Relaxed structures: P-3m1 PdTe2(0001) on P63/mmc BaAgSb(0001)

8 cells of PdTe2(0001) on 6 of BaAgSb(0001), with [11-20] along [01-10]; the film is strained by +3.4% and +3.4% in the plane and −4.4% along its normal. The learned potential PET-MAD placed the film on the substrate, for up to three pairs of terminations. DFT then relaxed up to 6 Å on each side of the interface, with the rest of the substrate held and the rest of the film rigid, and the same atoms of each slab alone.

The interface (30 Ag, 30 Ba, 24 Pd, 30 Sb and 48 Te atoms), relaxed in r2SCAN+rVV10:
162
Lattice="-7.2661 -4.1951 0 7.2661 -12.5853 0 0 0 51.2" pbc="T T F"
Ba 7.148 -12.65 6.782
Ba 4.726 -8.455 6.782
Ba 2.304 -4.26 6.782
Sb 0.002 -13.981 8.568
Ag 0.064 -11.15 8.608
Sb -2.42 -9.786 8.568
Ag -2.358 -6.955 8.608
Sb -4.843 -5.591 8.568
Ag -4.78 -2.76 8.608
Ag 4.799 -11.213 8.849
Sb 2.432 -9.781 8.808
Ag 2.377 -7.018 8.849
Sb 0.01 -5.586 8.808
Ag -0.045 -2.823 8.849
Sb -2.412 -1.391 8.808
Ba 0.022 -16.766 11.028
Ba -2.4 -12.571 11.028
Ba 2.393 -12.599 10.974
Ba -4.822 -8.376 11.028
Ba -0.029 -8.404 10.974
Ba -2.451 -4.209 10.974
Ag 0 -13.984 13.315
Sb 0 -11.187 13.315
Sb 4.844 -11.187 13.315
Ag -2.422 -9.789 13.315
Ag 2.422 -9.789 13.315
Sb -2.422 -6.992 13.315
Sb 2.422 -6.992 13.315
Ag -4.844 -5.593 13.315
Ag 0 -5.594 13.315
Sb -4.844 -2.797 13.315
Sb 0 -2.797 13.315
Ag -2.422 -1.398 13.315
Ba 2.422 -12.585 15.617
Ba 0 -8.39 15.617
Ba 4.844 -8.39 15.617
Ba -2.422 -4.195 15.617
Ba 2.422 -4.195 15.617
Ba 0 0 15.617
Sb 0 -13.984 17.919
Ag 0 -11.187 17.919
Ag 4.844 -11.187 17.919
Sb -2.422 -9.789 17.919
Sb 2.422 -9.789 17.919
Ag -2.422 -6.992 17.919
Ag 2.422 -6.992 17.919
Sb -4.844 -5.593 17.919
Sb 0 -5.594 17.919
Ag -4.844 -2.797 17.919
Ag 0 -2.797 17.919
Sb -2.422 -1.398 17.919
Ba 2.422 -12.585 20.221
Ba 0 -8.39 20.221
Ba 4.844 -8.39 20.221
Ba -2.422 -4.195 20.221
Ba 2.422 -4.195 20.221
Ba 0 0 20.221
Ag 0 -13.984 22.524
Sb 0 -11.187 22.524
Sb 4.844 -11.187 22.524
Ag -2.422 -9.789 22.524
Ag 2.422 -9.789 22.524
Sb -2.422 -6.992 22.524
Sb 2.422 -6.992 22.524
Ag -4.844 -5.593 22.524
Ag 0 -5.594 22.524
Sb -4.844 -2.797 22.524
Sb 0 -2.797 22.524
Ag -2.422 -1.398 22.524
Ba 2.434 -12.573 24.849
Ba 0.026 -8.405 24.837
Ba -2.418 -4.181 24.814
Ba -4.823 -8.395 24.869
Ba 4.815 -8.392 24.889
Ba -0.056 -0.049 24.882
Sb -0.069 -14.023 26.971
Ag -4.878 -2.843 27.041
Ag -2.372 -6.988 27.102
Sb -4.845 -5.632 27.066
Sb 0.025 -5.548 27.061
Ag 0.013 -11.2 27.174
Sb -2.353 -9.751 27.204
Sb 2.427 -9.828 27.227
Ag 2.555 -6.943 27.178
Ag 0.021 -2.75 27.29
Sb -2.469 -1.433 27.25
Ag 4.847 -11.218 27.363
Ba -2.51 -4.347 29.347
Ba 2.067 -12.998 29.436
Ba 0.375 -8.022 29.432
Te -4.164 -7.361 31.928
Te -0.497 -5.362 31.923
Te -4.3 -3.053 31.916
Te -0.577 -1.111 31.947
Te -0.535 -13.668 31.989
Te 3.039 -7.394 31.978
Te 3.153 -11.444 32.13
Te -0.634 -9.637 32.117
Pd -2.968 -5.271 33.193
Pd 0.671 -3.184 33.223
Pd 0.622 -15.783 33.274
Pd 4.294 -13.651 33.283
Pd -3.042 -9.482 33.306
Pd 0.633 -7.443 33.288
Pd 0.678 -11.617 33.361
Pd 4.318 -9.409 33.352
Te -5.391 -5.293 34.523
Te -1.762 -3.178 34.528
Te 1.864 -13.691 34.634
Te 5.529 -11.583 34.623
Te 1.862 -9.453 34.644
Te -1.809 -7.373 34.575
Te 1.834 -5.272 34.596
Te -1.79 -11.569 34.677
Te -0.558 -13.681 36.904
Te 3.075 -11.583 36.904
Te -0.558 -9.486 36.904
Te -4.191 -7.388 36.904
Te 3.075 -7.388 36.904
Te -0.558 -5.291 36.904
Te -4.191 -3.193 36.904
Te -0.558 -1.096 36.904
Pd 0.653 -15.777 38.193
Pd 4.286 -13.679 38.193
Pd 0.653 -11.582 38.193
Pd -2.98 -9.484 38.193
Pd 4.286 -9.484 38.193
Pd 0.653 -7.386 38.193
Pd -2.98 -5.289 38.193
Pd 0.653 -3.191 38.193
Te 1.868 -13.678 39.482
Te -1.766 -11.58 39.482
Te 5.501 -11.58 39.482
Te 1.868 -9.483 39.482
Te -1.766 -7.385 39.482
Te -5.399 -5.287 39.482
Te 1.868 -5.287 39.482
Te -1.766 -3.19 39.482
Te -0.562 -13.684 41.852
Te 3.071 -11.586 41.852
Te -0.562 -9.489 41.852
Te -4.195 -7.391 41.852
Te 3.071 -7.391 41.852
Te -0.562 -5.294 41.852
Te -4.195 -3.196 41.852
Te -0.562 -1.099 41.852
Pd 0.651 -15.78 43.126
Pd 4.284 -13.683 43.126
Pd 0.651 -11.585 43.126
Pd -2.983 -9.487 43.126
Pd 4.284 -9.487 43.126
Pd 0.651 -7.39 43.126
Pd -2.983 -5.292 43.126
Pd 0.651 -3.195 43.126
Te 1.861 -13.683 44.405
Te -1.772 -11.586 44.405
Te 5.494 -11.586 44.405
Te 1.861 -9.488 44.405
Te -1.772 -7.391 44.405
Te -5.405 -5.293 44.405
Te 1.861 -5.293 44.405
Te -1.772 -3.196 44.405

The strained slab of P-3m1 PdTe2(0001) alone (24 Pd and 48 Te atoms), relaxed in r2SCAN+rVV10:
72
Lattice="-7.2661 -4.1951 0 7.2661 -12.5853 0 0 0 25.6" pbc="T T F"
Te -0.559 -13.668 6.599
Te 3.074 -11.571 6.599
Te -0.559 -9.473 6.599
Te -4.192 -7.375 6.599
Te 3.074 -7.376 6.599
Te -0.559 -5.278 6.599
Te -4.192 -3.18 6.599
Te -0.559 -1.083 6.599
Pd 0.653 -15.767 7.883
Pd 4.286 -13.67 7.883
Pd 0.653 -11.572 7.883
Pd -2.98 -9.475 7.883
Pd 4.286 -9.475 7.883
Pd 0.653 -7.377 7.883
Pd -2.98 -5.279 7.883
Pd 0.653 -3.182 7.883
Te 1.863 -13.665 9.164
Te -1.77 -11.568 9.164
Te 5.496 -11.568 9.164
Te 1.863 -9.47 9.164
Te -1.771 -7.373 9.164
Te -5.404 -5.275 9.164
Te 1.863 -5.275 9.164
Te -1.771 -3.178 9.164
Te -0.557 -13.678 11.51
Te 3.076 -11.581 11.51
Te -0.557 -9.483 11.51
Te -4.19 -7.386 11.51
Te 3.076 -7.386 11.51
Te -0.557 -5.288 11.51
Te -4.19 -3.19 11.51
Te -0.557 -1.093 11.51
Pd 0.654 -15.774 12.799
Pd 4.287 -13.676 12.799
Pd 0.654 -11.579 12.799
Pd -2.979 -9.481 12.799
Pd 4.287 -9.481 12.799
Pd 0.654 -7.384 12.799
Pd -2.979 -5.286 12.799
Pd 0.654 -3.189 12.799
Te 1.868 -13.675 14.088
Te -1.765 -11.577 14.088
Te 5.501 -11.577 14.088
Te 1.868 -9.48 14.088
Te -1.765 -7.382 14.088
Te -5.398 -5.285 14.088
Te 1.868 -5.285 14.088
Te -1.765 -3.187 14.088
Te -0.561 -13.681 16.458
Te 3.072 -11.584 16.458
Te -0.561 -9.486 16.458
Te -4.194 -7.388 16.458
Te 3.072 -7.388 16.458
Te -0.561 -5.291 16.458
Te -4.194 -3.193 16.458
Te -0.561 -1.096 16.458
Pd 0.651 -15.777 17.731
Pd 4.284 -13.68 17.731
Pd 0.651 -11.582 17.731
Pd -2.982 -9.485 17.731
Pd 4.284 -9.485 17.731
Pd 0.651 -7.387 17.731
Pd -2.982 -5.29 17.731
Pd 0.651 -3.192 17.731
Te 1.862 -13.681 19.011
Te -1.771 -11.583 19.011
Te 5.495 -11.583 19.011
Te 1.862 -9.486 19.011
Te -1.771 -7.388 19.011
Te -5.404 -5.291 19.011
Te 1.862 -5.291 19.011
Te -1.771 -3.193 19.011
